Crystal record: YCu3Ga2 (Cmmm)

This crystal was built from YCu3Al2 (Cmmm; itself a constructed crystal) by replacing Al by Ga.

The geometry is from r2SCAN (our DFT code, 500 eV cutoff) under symmetry constraints. Values from the hybrid HSE06 (our DFT code) follow a separate relaxation.

Computing times, on virtual CPUs of a shared AMD EPYC server
Method | k-points | One run
r2SCAN (our DFT code) | 8×8×9 | 77 s on 1 CPU
SCAN (VASP) | 8×8×9 | not given
OFR2 (VASP) | 8×8×9 | not given
HSE06 (our DFT code) | 7×7×7 | 61 s on 4 CPUs
One run is the wall time to compute the 6-atom cell from scratch, at fixed geometry with those k-points, plus any analysis of its bands, orbitals and charges, which differs between methods.

The plasma energy is the unscreened one, from the bands' slopes on the Fermi surface, which was sampled on a fine grid of its own, and not on the k-mesh. It is not the plasmon's energy, which is shifted by transitions between bands. Among metals that have been measured, Drude fits to optical data mostly come within 10% of such values for simple and noble metals. They are up to about 40% lower for transition metals and their compounds, and lower still for strongly correlated ones. The mean over directions is a root mean square. The resistivity is only the part that phonons cause in a perfect, ordered crystal, by the Boltzmann equation with harmonic phonons and no thermal expansion. In tests, half of 74 compounds measured 1.1 to 2 times r2SCAN's value, or 1.2 to 2.1 times PBEsol's, in part from their defects. A quarter measured more, carbides often several times as much, and a few about a third less than was computed. The mean over directions is the inverse of the mean conductivity, and is near a polycrystal's value. HSE06 tends to make a metal's bands too wide and its moments too large, so a GGA is often nearer to measurement.

Method | Formation energy (eV/atom) | Volume per atom (Å³) | Resistivity from phonons at 300 K (mean over directions), in μΩ cm | Drude plasma energy (mean over directions), in eV
r2SCAN | −0.426 | 15.45 | 12.0 | 5.84
HSE06 | −0.430 | 15.85 | n/a | n/a

It has no band gap in r2SCAN. It has none in HSE06 either.

At 0 K, r2SCAN finds no imaginary vibration in a supercell of 72 atoms.

The crystal is orthorhombic (Cmmm). Its primitive cell in fractional coordinates:
a, b, c = 5.078, 5.078, 4.091 Å; α, β, γ = 90°, 90°, 118.49°
Ga 0 0.5 0.5
Ga 0.5 0 0.5
Cu 0.5 0.5 0.5
Cu 0.6619 0.3381 0
Cu 0.3381 0.6619 0
Y 0 0 0